Relaxed point defects in IrBiS (P213)

Each is one defect in a periodic cell, named by the atoms that it adds and removes. Nearby atoms may have rearranged, and its site needn't be the most stable one. Unless it was free, the lattice is the bulk crystal's, which may come from another functional.

Bi in place of one Ir atom (Bi17Ir15S16, charge +2), loosely relaxed in r2SCAN+rVV10:
48
Lattice="6.1613 -6.1613 -6.1613 6.1613 6.1613 -6.1613 6.1613 -6.1613 6.1613" pbc="T T T"
Bi 13.185 -0.867 -9.855
Ir 9.376 0.17 -9.37
Bi 10.04 -2.261 -8.441
Bi 8.615 -5.279 -7.034
Bi 14.587 -5.32 -6.996
S 13.034 -2.354 -6.876
S 6.898 -2.319 -6.878
Bi 8.465 0.779 -6.929
S 7.003 3.533 -6.945
Ir 12.211 -0.152 -6.321
Ir 9.143 -2.905 -6.006
Bi 11.536 -3.888 -5.37
S 9.996 -0.733 -5.442
S 15.834 -6.928 -5.345
Bi 5.316 -3.706 -5.301
Bi 5.34 2.264 -5.338
Bi 13.089 -6.943 -3.878
Bi 13.163 -0.855 -3.924
Bi 6.966 -0.793 -3.881
S 8.531 -3.802 -3.812
S 14.683 -3.812 -3.806
S 8.524 2.348 -3.808
Ir 9.376 0.15 -3.259
Ir 9.406 -5.994 -3.221
Ir 12.462 -3.272 -2.954
Ir 12.48 -9.385 -2.921
Ir 6.316 -3.194 -2.91
Ir 6.283 2.904 -2.907
S 5.444 0.715 -2.37
Bi 10.05 -8.431 -2.284
S 5.439 -5.43 -2.346
S 11.584 -5.443 -2.343
Bi 3.887 -2.273 -2.272
Bi 10.033 -2.287 -2.298
Bi 8.46 -5.35 -0.807
S 6.886 -2.323 -0.736
Bi 12.155 -0.173 -0.173
Ir 6.033 -0.139 -0.168
Ir 12.184 -6.309 -0.142
Ir 9.085 -9.057 0.139
Ir 9.076 -2.938 0.138
Ir 2.984 -2.957 0.161
S 9.962 -6.873 0.7
S 3.817 -0.719 0.711
Bi 5.414 -3.877 0.761
S 8.528 -3.815 2.351
Ir 9.41 -6.023 2.891
S 5.4 -5.345 3.508

Bi in place of one Ir atom (Bi17Ir15S16, charge +4), loosely relaxed in r2SCAN+rVV10:
48
Lattice="6.1613 -6.1613 -6.1613 6.1613 6.1613 -6.1613 6.1613 -6.1613 6.1613" pbc="T T T"
Bi 13.185 -0.868 -9.849
Ir 9.396 0.165 -9.383
S 11.585 0.734 -8.493
Bi 10.041 -2.273 -8.444
Bi 8.641 -5.289 -7.017
S 7.062 3.509 -6.972
S 13.033 -2.353 -6.878
S 6.906 -2.301 -6.884
Bi 8.466 0.763 -6.928
Ir 12.215 -0.152 -6.328
Ir 9.107 -2.904 -6.013
Bi 11.523 -3.879 -5.364
S 10.013 -0.746 -5.439
S 15.751 -6.905 -5.321
Bi 5.341 -3.687 -5.325
Bi 5.348 2.277 -5.339
Bi 13.058 -6.941 -3.877
Bi 13.171 -0.86 -3.939
Bi 6.977 -0.793 -3.874
S 8.529 -3.795 -3.806
S 14.691 -3.819 -3.819
S 8.524 2.352 -3.811
Ir 9.39 0.157 -3.268
Ir 9.417 -5.993 -3.24
Ir 12.484 -9.382 -2.904
Ir 12.49 -3.275 -2.945
Ir 6.332 -3.221 -2.91
Ir 6.289 2.897 -2.896
S 5.432 0.71 -2.373
Bi 10.048 -8.432 -2.276
S 11.58 -5.436 -2.338
Bi 3.898 -2.283 -2.28
Bi 10.052 -2.275 -2.298
Bi 8.39 0.867 -0.866
Bi 8.472 -5.333 -0.81
S 6.885 -2.317 -0.747
Bi 12.065 -0.236 -0.166
Ir 5.996 -0.137 -0.174
Ir 12.182 -6.312 -0.131
Ir 9.082 -9.059 0.137
Ir 2.993 -2.933 0.163
Ir 9.089 -2.899 0.152
S 9.965 -6.87 0.711
S 3.831 -0.758 0.747
Bi 5.421 -3.883 0.758
S 8.525 -3.816 2.357
Ir 9.399 -6.024 2.9
S 5.418 -5.333 3.494

Bi in place of one Ir atom (Bi17Ir15S16, charge +3, atomic moments summing to 0.9 μB), loosely relaxed in r2SCAN+rVV10:
48
Lattice="6.1613 -6.1613 -6.1613 6.1613 6.1613 -6.1613 6.1613 -6.1613 6.1613" pbc="T T T"
Ir 9.379 0.167 -9.373
Bi 10.039 -2.267 -8.44
Bi 8.627 -5.288 -7.022
Bi 14.569 -5.305 -7.01
S 7.033 3.521 -6.964
S 13.036 -2.355 -6.879
S 6.901 -2.307 -6.884
Bi 8.467 0.774 -6.926
Ir 12.212 -0.155 -6.33
Ir 9.121 -2.905 -6.009
Bi 11.529 -3.882 -5.369
S 10.004 -0.74 -5.439
S 15.789 -6.919 -5.327
Bi 5.331 -3.697 -5.317
Bi 5.346 2.269 -5.338
Bi 13.073 -6.942 -3.875
Bi 13.171 -0.856 -3.935
Bi 6.972 -0.792 -3.878
S 8.533 -3.799 -3.807
S 14.687 -3.816 -3.809
S 8.525 2.35 -3.807
Bi 7.028 -7.028 -3.693
Ir 9.383 0.152 -3.26
Ir 9.413 -5.995 -3.229
Ir 12.475 -3.27 -2.955
Ir 12.477 -9.386 -2.914
Ir 6.327 -3.208 -2.911
Ir 6.286 2.903 -2.904
S 5.44 0.716 -2.371
Bi 10.048 -8.432 -2.277
S 5.43 -5.43 -2.345
S 11.583 -5.435 -2.34
Bi 3.894 -2.277 -2.274
Bi 10.042 -2.282 -2.297
Bi 8.465 -5.342 -0.808
S 6.885 -2.319 -0.743
Bi 12.097 -0.212 -0.172
Ir 6.013 -0.138 -0.171
Ir 12.185 -6.31 -0.138
Ir 9.085 -9.057 0.142
Ir 9.085 -2.921 0.146
Ir 2.987 -2.943 0.166
S 9.966 -6.87 0.706
S 3.825 -0.739 0.73
Bi 5.417 -3.883 0.753
S 8.526 -3.814 2.356
Ir 9.406 -6.021 2.897
S 5.413 -5.339 3.494

Bi in place of one Ir atom (Bi17Ir15S16, charge +1, atomic moments summing to 0.8 μB), loosely relaxed in r2SCAN+rVV10:
48
Lattice="6.1613 -6.1613 -6.1613 6.1613 6.1613 -6.1613 6.1613 -6.1613 6.1613" pbc="T T T"
Ir 9.341 0.183 -9.337
Ir 12.452 -3.243 -9.073
Bi 10.043 -2.251 -8.433
Bi 8.57 -5.295 -7.008
Bi 14.59 -5.323 -6.984
S 13.044 -2.351 -6.882
S 6.9 -2.332 -6.883
Bi 8.464 0.775 -6.907
S 7.031 3.491 -6.944
Ir 12.22 -0.152 -6.326
Ir 9.146 -2.913 -6.011
Bi 11.537 -3.88 -5.375
S 10 -0.735 -5.43
S 15.807 -6.93 -5.306
Bi 5.334 -3.755 -5.315
Bi 5.341 2.255 -5.334
Bi 13.088 -6.921 -3.879
Bi 6.964 -0.797 -3.878
S 8.534 -3.803 -3.809
S 14.684 -3.802 -3.796
S 8.528 2.35 -3.799
Bi 7.014 -7.013 -3.743
Ir 9.37 0.156 -3.253
Ir 9.4 -6.006 -3.214
Ir 12.491 -9.354 -2.955
Ir 12.467 -3.26 -2.961
Ir 6.308 -3.195 -2.918
S 5.44 -5.424 -2.359
S 5.444 0.725 -2.368
Bi 10.059 -8.43 -2.279
S 11.583 -5.425 -2.343
Bi 3.891 -2.266 -2.266
Bi 10.04 -2.279 -2.288
Bi 8.464 -5.353 -0.808
S 6.895 -2.317 -0.746
Bi 12.082 -0.253 -0.241
Ir 6.028 -0.13 -0.171
Ir 12.184 -6.314 -0.136
Ir 9.101 -9.064 0.149
Ir 9.08 -2.947 0.143
Ir 3.004 -2.967 0.172
S 9.962 -6.879 0.707
S 3.818 -0.726 0.716
Bi 5.431 -3.873 0.754
Bi 7.004 -7 2.237
S 8.533 -3.803 2.354
Ir 9.409 -6.007 2.908
S 5.405 -5.311 3.471

Bi in place of one Ir atom (Bi17Ir15S16, charge +5, atomic moments summing to 0.9 μB), loosely relaxed in r2SCAN+rVV10:
48
Lattice="6.1613 -6.1613 -6.1613 6.1613 6.1613 -6.1613 6.1613 -6.1613 6.1613" pbc="T T T"
Ir 9.407 0.166 -9.393
Bi 10.042 -2.275 -8.439
Bi 8.67 -5.295 -7.02
S 7.051 3.5 -6.955
S 13.035 -2.362 -6.885
S 6.914 -2.311 -6.896
Bi 8.461 0.757 -6.927
Ir 12.211 -0.165 -6.346
Ir 9.108 -2.904 -5.999
Bi 11.527 -3.883 -5.354
S 10.011 -0.754 -5.441
S 15.773 -6.917 -5.316
Bi 5.339 -3.673 -5.318
Bi 5.339 2.252 -5.334
Bi 13.176 -0.86 -3.952
Bi 13.06 -6.937 -3.88
Bi 6.986 -0.783 -3.876
S 8.526 -3.792 -3.799
S 14.686 -3.819 -3.818
S 8.526 2.355 -3.813
Bi 7.022 -7.013 -3.661
Ir 9.409 0.171 -3.267
Ir 9.41 -5.99 -3.234
Ir 12.481 -9.381 -2.904
Ir 12.492 -3.271 -2.932
Ir 6.329 -3.22 -2.91
Ir 6.294 2.899 -2.908
S 5.434 0.712 -2.374
Bi 10.046 -8.432 -2.27
S 5.406 -5.405 -2.323
S 11.579 -5.434 -2.336
Bi 3.89 -2.274 -2.276
Bi 10.045 -2.275 -2.296
Bi 8.385 0.861 -0.867
Bi 8.468 -5.331 -0.804
S 6.888 -2.318 -0.75
Bi 12.067 -0.23 -0.204
Ir 5.997 -0.139 -0.176
Ir 12.179 -6.33 -0.138
Ir 9.074 -9.064 0.144
Ir 2.982 -2.926 0.166
Ir 9.085 -2.896 0.16
S 9.964 -6.878 0.71
Bi 5.42 -3.884 0.746
S 3.835 -0.759 0.755
S 8.523 -3.816 2.359
Ir 9.399 -6.023 2.892
S 5.417 -5.314 3.478

Bi in place of one S atom (Bi17Ir16S15, charge +1), loosely relaxed in r2SCAN+rVV10:
48
Lattice="6.1613 -6.1613 -6.1613 6.1613 6.1613 -6.1613 6.1613 -6.1613 6.1613" pbc="T T T"
Bi 13.148 -0.83 -10.061
Bi 10.066 -2.269 -8.547
S 11.553 0.717 -8.526
Bi 8.438 0.786 -6.979
S 13.034 -2.356 -6.924
Ir 12.168 -0.155 -6.344
Ir 9.113 -2.895 -6.18
Ir 15.221 -2.958 -6.03
Ir 9.066 3.217 -6.003
S 9.95 -0.742 -5.476
Bi 11.514 -3.882 -5.419
Bi 13.128 -6.993 -3.912
Bi 6.899 -0.797 -3.867
Bi 13.09 -0.809 -3.92
Bi 8.429 -3.819 -3.844
S 14.628 -3.822 -3.828
S 8.495 2.304 -3.819
Ir 15.541 -6.002 -3.262
Ir 9.497 -6.15 -3.21
Ir 9.353 0.135 -3.226
Ir 12.458 -3.247 -2.975
Ir 6.301 2.909 -2.968
Ir 6.125 -3.213 -2.881
S 11.618 -5.488 -2.364
S 5.393 0.732 -2.375
S 11.582 0.718 -2.376
Bi 10.037 -8.577 -2.255
Bi 3.759 -2.25 -2.27
Bi 10.131 -2.212 -2.179
Bi 2.254 0.811 -0.855
Bi 8.469 -5.404 -0.805
Bi 8.417 0.774 -0.805
S 13.03 -8.524 -0.745
S 6.846 -2.37 -0.733
S 13.043 -2.366 -0.726
Ir 12.186 -6.335 -0.162
Ir 6.004 -0.17 -0.157
Ir 12.181 -0.158 -0.151
Ir 9.102 -2.96 0.163
S 9.956 -6.918 0.725
S 3.808 -0.746 0.705
S 9.958 -0.728 0.723
Bi 11.465 -10.063 0.805
Bi 5.345 -3.902 0.775
Bi 11.528 -3.913 0.778
S 8.497 -3.827 2.311
Ir 9.33 -6.016 2.907
Ir 6.299 -3.261 3.199

Bi in place of one S atom (Bi17Ir16S15, charge -1), loosely relaxed in r2SCAN+rVV10:
48
Lattice="6.1613 -6.1613 -6.1613 6.1613 6.1613 -6.1613 6.1613 -6.1613 6.1613" pbc="T T T"
Bi 13.126 -0.841 -10.054
Bi 10.05 -2.278 -8.552
S 11.566 0.721 -8.536
Bi 8.438 0.796 -6.987
S 13.046 -2.355 -6.919
Ir 12.179 -0.144 -6.334
Ir 9.128 -2.888 -6.18
Ir 15.251 -2.974 -6.015
Ir 9.075 3.224 -6.022
S 9.95 -0.736 -5.48
Bi 11.519 -3.872 -5.414
Bi 13.099 -6.992 -3.889
Bi 6.912 -0.815 -3.865
Bi 13.088 -0.813 -3.909
Bi 8.472 -3.842 -3.846
S 14.64 -3.833 -3.818
S 8.503 2.313 -3.82
Ir 15.519 -6.025 -3.266
Ir 9.422 -6.172 -3.208
Ir 9.356 0.144 -3.227
Ir 12.454 -3.236 -2.961
Ir 6.291 2.917 -2.974
Ir 6.131 -3.21 -2.892
S 11.596 -5.463 -2.377
S 5.403 0.726 -2.368
S 11.586 0.72 -2.371
Bi 10.032 -8.537 -2.263
Bi 3.769 -2.261 -2.284
Bi 10.091 -2.224 -2.228
Bi 8.469 -5.399 -0.807
Bi 2.27 0.813 -0.846
Bi 8.426 0.778 -0.804
S 13.034 -8.529 -0.749
S 6.849 -2.364 -0.726
S 13.038 -2.359 -0.73
Ir 12.195 -6.333 -0.16
Ir 6.008 -0.162 -0.146
Ir 12.189 -0.152 -0.15
Ir 9.116 -2.953 0.146
S 9.958 -6.93 0.72
S 3.79 -0.754 0.714
S 9.957 -0.742 0.715
Bi 11.486 -10.064 0.807
Bi 5.345 -3.893 0.786
Bi 11.525 -3.911 0.775
S 8.501 -3.829 2.319
Ir 9.328 -6.024 2.909
Ir 6.278 -3.263 3.221

Ir in place of one Bi atom (Bi15Ir17S16, charge +2, atomic moments summing to 1.9 μB), relaxed in r2SCAN+rVV10:
48
Lattice="6.1613 -6.1613 -6.1613 6.1613 6.1613 -6.1613 6.1613 -6.1613 6.1613" pbc="T T T"
Ir 9.383 0.162 -9.369
Ir 12.485 -3.225 -9.083
Bi 10.054 -2.266 -8.454
Bi 14.632 -5.36 -6.944
Bi 8.464 -5.329 -6.934
S 6.905 -2.34 -6.865
S 13.06 -2.336 -6.88
Bi 8.458 0.816 -6.943
S 6.883 3.857 -6.853
Ir 12.2 -0.136 -6.294
Ir 9.13 -2.891 -5.975
S 9.982 -6.878 -5.421
S 16.166 -6.86 -5.441
Bi 11.544 -3.871 -5.361
S 10.001 -0.722 -5.441
Bi 5.394 2.303 -5.366
Bi 5.378 -3.866 -5.332
Bi 6.992 -6.936 -3.861
Bi 13.129 -6.946 -3.869
Bi 6.963 -0.795 -3.876
S 14.632 -3.782 -3.79
S 8.536 2.297 -3.774
S 8.659 -3.677 -3.692
Ir 9.419 -5.974 -3.191
Ir 9.425 0.012 -3.184
Ir 3.237 0.163 -3.217
Ir 12.48 -9.374 -2.924
Ir 6.322 -3.198 -2.894
Ir 12.317 -3.169 -2.892
Ir 9.942 -2.396 -2.372
Bi 10.06 -8.441 -2.263
S 5.447 -5.421 -2.344
S 11.599 -5.43 -2.326
Bi 3.862 -2.267 -2.262
S 5.451 0.739 -2.349
Bi 8.453 -5.35 -0.784
S 6.88 -2.318 -0.719
Ir 12.194 -6.298 -0.139
Ir 6.042 -0.134 -0.135
Ir 12.206 -0.125 -0.123
Ir 9.161 -2.883 0.01
Ir 9.106 -9.071 0.154
Ir 2.959 -2.933 0.177
S 9.982 -6.87 0.736
Bi 5.384 -3.874 0.818
Bi 6.953 -6.936 2.3
S 8.549 -3.791 2.316
S 5.446 -5.443 3.845

Ir in place of one Bi atom (Bi15Ir17S16, charge +4, atomic moments summing to 1.9 μB), relaxed in r2SCAN+rVV10:
48
Lattice="6.1613 -6.1613 -6.1613 6.1613 6.1613 -6.1613 6.1613 -6.1613 6.1613" pbc="T T T"
Bi 13.08 -0.824 -10.057
Ir 9.38 0.168 -9.34
Ir 12.471 -3.244 -9.063
Bi 10.03 -2.287 -8.407
Bi 14.581 -5.323 -6.944
S 13.035 -2.348 -6.873
Bi 8.465 0.79 -6.906
S 6.977 3.757 -6.801
Ir 12.203 -0.151 -6.33
Ir 9.038 -2.967 -5.926
S 10.008 -0.762 -5.419
S 16.085 -6.813 -5.348
Bi 11.488 -3.881 -5.307
Bi 5.392 2.24 -5.324
Bi 13.111 -6.915 -3.867
S 8.379 -3.922 -3.926
Bi 7.009 -0.827 -3.867
S 14.625 -3.797 -3.778
S 8.551 2.306 -3.788
Ir 9.379 -5.899 -3.265
Ir 9.474 0.042 -3.156
Ir 6.383 -3.275 -2.953
Ir 12.474 -9.33 -2.926
Ir 12.327 -3.16 -2.834
S 5.448 0.725 -2.364
Bi 10.028 -8.41 -2.289
S 5.434 -5.426 -2.346
S 11.561 -5.429 -2.305
Bi 3.907 -2.283 -2.284
Ir 10.537 -1.789 -1.795
Bi 8.457 -5.291 -0.825
S 6.899 -2.309 -0.759
Bi 2.273 0.759 -0.836
S 13.036 -8.506 -0.726
Ir 12.075 -0.26 -0.261
Ir 12.192 -6.336 -0.128
Ir 6.016 -0.133 -0.147
Ir 9.201 -2.834 0.038
Ir 9.08 -9.061 0.155
Ir 2.998 -2.934 0.17
S 9.968 -6.874 0.703
S 3.821 -0.721 0.719
Bi 11.489 -10.056 0.759
Bi 5.42 -3.871 0.795
Bi 6.99 -6.957 2.245
S 8.547 -3.785 2.295
Ir 9.405 -6.006 2.903
S 5.504 -5.354 3.748

Ir in place of one Bi atom (Bi15Ir17S16, charge -2, atomic moments summing to 1.8 μB), loosely relaxed in r2SCAN+rVV10:
48
Lattice="6.1613 -6.1613 -6.1613 6.1613 6.1613 -6.1613 6.1613 -6.1613 6.1613" pbc="T T T"
Ir 9.387 0.142 -9.38
Ir 12.47 -3.207 -9.089
Bi 10.046 -2.28 -8.447
Bi 8.457 -5.321 -6.94
S 6.896 -2.337 -6.859
S 13.055 -2.343 -6.868
Bi 8.469 0.814 -6.946
S 6.885 3.833 -6.864
Ir 12.215 -0.132 -6.294
Ir 9.137 -2.905 -6.007
S 9.972 -6.869 -5.428
S 9.991 -0.732 -5.412
Bi 5.381 2.301 -5.368
Bi 5.384 -3.872 -5.339
Bi 11.527 -3.879 -5.324
Bi 13.121 -6.957 -3.857
Bi 6.986 -6.936 -3.87
Bi 6.98 -0.81 -3.868
Bi 13.101 -0.818 -3.852
S 14.665 -3.804 -3.793
S 8.529 2.342 -3.798
S 8.695 -3.633 -3.641
Ir 9.398 -5.993 -3.206
Ir 9.388 0.101 -3.22
Ir 12.455 -9.384 -2.916
Ir 6.301 -3.21 -2.909
Ir 12.386 -3.223 -2.879
S 5.451 0.739 -2.354
Bi 10.041 -8.436 -2.275
S 5.455 -5.42 -2.346
S 11.587 -5.417 -2.326
Bi 3.876 -2.273 -2.281
Ir 9.997 -2.296 -2.341
S 11.592 0.707 -2.34
Bi 8.462 -5.318 -0.806
Bi 8.471 0.793 -0.802
S 6.902 -2.327 -0.719
Ir 12.208 -6.289 -0.124
Ir 6.043 -0.13 -0.125
Ir 12.207 -0.126 -0.127
Ir 9.121 -9.087 0.147
Ir 2.966 -2.916 0.149
Ir 9.161 -2.899 0.079
S 9.969 -6.875 0.729
S 9.99 -0.717 0.715
Bi 5.386 -3.871 0.819
S 8.542 -3.798 2.331
Ir 9.367 -6.015 2.948

Ir in place of one Bi atom (Bi15Ir17S16, charge +1, atomic moments summing to 0.9 μB), loosely relaxed in r2SCAN+rVV10:
48
Lattice="6.1613 -6.1613 -6.1613 6.1613 6.1613 -6.1613 6.1613 -6.1613 6.1613" pbc="T T T"
Ir 9.383 0.158 -9.375
Ir 12.476 -3.223 -9.083
Bi 10.05 -2.267 -8.451
Bi 14.629 -5.363 -6.95
Bi 8.467 -5.325 -6.936
S 6.889 -2.336 -6.869
S 13.06 -2.334 -6.877
Bi 8.458 0.812 -6.946
S 6.876 3.846 -6.853
Ir 12.208 -0.133 -6.293
Ir 9.133 -2.891 -5.977
S 9.976 -6.878 -5.42
S 16.156 -6.863 -5.44
Bi 11.542 -3.868 -5.36
S 9.994 -0.719 -5.438
Bi 5.384 2.295 -5.367
Bi 5.387 -3.866 -5.334
Bi 6.986 -6.936 -3.861
Bi 13.124 -6.945 -3.862
Bi 6.967 -0.807 -3.874
S 14.639 -3.784 -3.795
S 8.533 2.301 -3.78
S 8.709 -3.666 -3.673
Ir 9.414 -5.977 -3.194
Ir 9.41 0.032 -3.198
Ir 3.236 0.162 -3.219
Ir 12.46 -9.372 -2.926
Ir 6.305 -3.195 -2.891
Ir 12.352 -3.177 -2.909
Bi 10.044 -8.442 -2.275
S 5.45 -5.418 -2.344
S 11.6 -5.422 -2.324
Ir 9.975 -2.38 -2.341
Bi 3.86 -2.266 -2.269
S 5.454 0.738 -2.349
Bi 8.456 -5.347 -0.787
S 6.885 -2.32 -0.719
Ir 12.203 -6.294 -0.131
Ir 6.039 -0.13 -0.131
Ir 12.211 -0.126 -0.124
Ir 9.144 -2.895 0.039
Ir 9.115 -9.083 0.151
Ir 2.964 -2.938 0.165
S 9.978 -6.876 0.732
Bi 5.387 -3.874 0.816
Bi 6.952 -6.938 2.303
S 8.539 -3.787 2.321
S 5.446 -5.446 3.838

Ir in place of one Bi atom (Bi15Ir17S16, charge +5, atomic moments summing to 1 μB), loosely relaxed in r2SCAN+rVV10:
48
Lattice="6.1613 -6.1613 -6.1613 6.1613 6.1613 -6.1613 6.1613 -6.1613 6.1613" pbc="T T T"
Bi 13.083 -0.824 -10.05
Ir 9.394 0.17 -9.339
Ir 12.481 -3.253 -9.054
Bi 10.036 -2.287 -8.407
Bi 14.582 -5.326 -6.952
S 13.035 -2.351 -6.869
Bi 8.472 0.79 -6.912
S 6.968 3.758 -6.787
Ir 12.199 -0.155 -6.324
Ir 9.028 -2.969 -5.936
S 16.092 -6.814 -5.352
S 10.005 -0.772 -5.425
Bi 11.478 -3.889 -5.308
Bi 5.385 2.247 -5.31
S 8.353 -3.928 -3.951
Bi 13.129 -6.921 -3.887
Bi 6.997 -0.826 -3.875
S 14.635 -3.803 -3.777
S 8.55 2.3 -3.778
Ir 9.398 -5.871 -3.269
Ir 9.468 0.042 -3.167
Ir 12.492 -9.328 -2.916
Ir 6.389 -3.273 -2.944
Ir 12.287 -3.171 -2.816
S 5.445 0.727 -2.359
Bi 10.039 -8.409 -2.286
S 5.44 -5.425 -2.332
S 11.575 -5.445 -2.31
Bi 3.898 -2.282 -2.271
Ir 10.549 -1.763 -1.791
Bi 8.453 -5.288 -0.828
S 6.885 -2.31 -0.767
Bi 2.27 0.755 -0.84
S 13.054 -8.5 -0.735
Ir 12.079 -0.256 -0.251
Ir 12.172 -6.34 -0.153
Ir 6.015 -0.138 -0.151
Ir 9.199 -2.825 0.014
Ir 9.076 -9.054 0.154
Ir 2.989 -2.934 0.196
S 9.962 -6.87 0.706
S 3.822 -0.718 0.712
Bi 11.483 -10.054 0.762
Bi 5.418 -3.875 0.805
Bi 6.996 -6.958 2.245
S 8.559 -3.786 2.293
Ir 9.412 -6.005 2.904
S 5.502 -5.36 3.75

Ir in place of one Bi atom (Bi15Ir17S16, charge +3, atomic moments summing to 2.8 μB), loosely relaxed in r2SCAN+rVV10:
48
Lattice="6.1613 -6.1613 -6.1613 6.1613 6.1613 -6.1613 6.1613 -6.1613 6.1613" pbc="T T T"
Bi 13.095 -0.813 -10.057
Ir 9.371 0.162 -9.343
Ir 12.463 -3.238 -9.072
Bi 10.027 -2.286 -8.421
Bi 14.577 -5.327 -6.941
S 13.036 -2.345 -6.879
Bi 8.466 0.788 -6.909
S 6.967 3.763 -6.808
Ir 12.206 -0.143 -6.331
Ir 9.059 -2.953 -5.956
S 16.081 -6.821 -5.359
S 10.003 -0.763 -5.419
Bi 11.494 -3.872 -5.318
Bi 5.391 2.241 -5.329
Bi 13.103 -6.913 -3.861
Bi 7 -0.835 -3.864
S 8.475 -3.834 -3.839
S 14.625 -3.796 -3.783
S 8.543 2.305 -3.787
Ir 9.375 -5.955 -3.257
Ir 9.46 0.041 -3.156
Ir 12.47 -9.334 -2.933
Ir 6.35 -3.263 -2.945
Ir 12.333 -3.155 -2.849
S 5.435 -5.429 -2.36
S 5.444 0.722 -2.359
Bi 10.031 -8.419 -2.286
S 11.561 -5.416 -2.313
Bi 3.896 -2.285 -2.285
Ir 10.505 -1.815 -1.825
Bi 8.46 -5.307 -0.832
S 6.903 -2.312 -0.755
Bi 2.273 0.776 -0.816
S 13.039 -8.512 -0.724
Ir 12.078 -0.255 -0.257
Ir 12.2 -6.332 -0.126
Ir 6.014 -0.129 -0.138
Ir 9.195 -2.849 0.039
Ir 9.093 -9.07 0.15
Ir 2.996 -2.94 0.165
S 9.968 -6.877 0.707
S 3.812 -0.726 0.723
Bi 11.509 -10.058 0.777
Bi 5.421 -3.871 0.79
Bi 6.987 -6.95 2.244
S 8.544 -3.789 2.294
Ir 9.399 -6.012 2.916
S 5.498 -5.362 3.752

Ir in place of one Bi atom (Bi15Ir17S16, charge -1, atomic moments summing to 0.9 μB), loosely relaxed in r2SCAN+rVV10:
48
Lattice="6.1613 -6.1613 -6.1613 6.1613 6.1613 -6.1613 6.1613 -6.1613 6.1613" pbc="T T T"
Ir 9.381 0.151 -9.378
Ir 12.474 -3.211 -9.093
Bi 10.05 -2.271 -8.448
Bi 14.635 -5.368 -6.953
Bi 8.46 -5.327 -6.942
S 6.895 -2.339 -6.861
S 13.058 -2.343 -6.873
Bi 8.463 0.813 -6.947
S 6.88 3.838 -6.867
Ir 12.215 -0.134 -6.296
Ir 9.136 -2.907 -6.001
S 9.977 -6.875 -5.426
S 16.153 -6.869 -5.441
S 9.988 -0.727 -5.425
Bi 5.379 2.302 -5.372
Bi 5.388 -3.868 -5.335
Bi 11.53 -3.878 -5.342
Bi 13.12 -6.953 -3.858
Bi 6.989 -6.936 -3.868
Bi 6.975 -0.806 -3.87
Bi 13.106 -0.798 -3.857
S 14.65 -3.792 -3.778
S 8.536 2.319 -3.783
S 8.681 -3.652 -3.651
Ir 9.404 -5.998 -3.208
Ir 9.401 0.071 -3.204
Ir 3.217 0.153 -3.218
Ir 12.452 -9.384 -2.919
Ir 6.303 -3.202 -2.903
Ir 12.376 -3.198 -2.908
S 5.45 0.742 -2.352
Bi 10.046 -8.437 -2.265
S 5.457 -5.417 -2.346
S 11.59 -5.413 -2.33
Bi 3.871 -2.266 -2.271
Ir 9.987 -2.325 -2.335
S 11.599 0.709 -2.33
Bi 8.462 -5.325 -0.806
S 6.894 -2.326 -0.719
Ir 12.205 -6.29 -0.125
Ir 6.047 -0.133 -0.13
Ir 12.208 -0.12 -0.122
Ir 9.148 -2.89 0.066
Ir 9.12 -9.089 0.156
Ir 2.964 -2.933 0.157
S 9.972 -6.875 0.729
Bi 5.387 -3.877 0.815
S 8.55 -3.789 2.327

Ir in place of one S atom (Bi16Ir17S15, charge +1, atomic moments summing to 1.9 μB), relaxed in r2SCAN+rVV10:
48
Lattice="6.1613 -6.1613 -6.1613 6.1613 6.1613 -6.1613 6.1613 -6.1613 6.1613" pbc="T T T"
Bi 10.068 -2.263 -8.479
S 11.568 0.724 -8.513
Bi 14.6 -5.354 -6.963
Bi 8.445 0.809 -6.972
S 13.046 -2.354 -6.89
S 6.889 3.808 -6.883
Ir 12.184 -0.153 -6.322
Ir 9.083 -2.899 -6.042
S 9.977 -0.723 -5.466
Bi 11.511 -3.899 -5.355
Bi 5.378 2.267 -5.365
Bi 6.966 -6.96 -3.891
Bi 13.131 -6.983 -3.9
Bi 6.969 -0.815 -3.894
Bi 13.119 -0.806 -3.892
Ir 8.539 -3.773 -3.782
S 14.684 -3.802 -3.81
S 8.512 2.351 -3.807
Ir 9.427 -6.016 -3.246
Ir 15.541 -6.007 -3.243
Ir 9.377 0.166 -3.23
Ir 6.286 -3.253 -2.902
Ir 12.476 -3.241 -2.942
Ir 6.315 2.927 -2.94
S 11.617 -5.472 -2.359
S 5.438 0.732 -2.371
Bi 10.045 -8.468 -2.272
Bi 3.851 -2.25 -2.27
Bi 10.068 -2.254 -2.265
S 13.045 -8.502 -0.751
Bi 8.442 -5.348 -0.814
Bi 2.281 0.801 -0.819
S 6.855 -2.352 -0.716
Ir 12.192 -6.325 -0.163
Ir 6.021 -0.157 -0.157
Ir 12.195 -0.145 -0.152
Ir 9.096 -9.096 0.151
Ir 2.939 -2.933 0.155
Ir 9.116 -2.943 0.164
S 9.971 -6.894 0.712
S 3.813 -0.738 0.712
S 9.97 -0.728 0.716
Bi 11.521 -10.051 0.785
Bi 5.359 -3.896 0.804
S 8.531 -3.812 2.353
Ir 9.37 -6 2.912
Ir 6.304 -3.237 3.228
S 5.434 -5.432 3.798
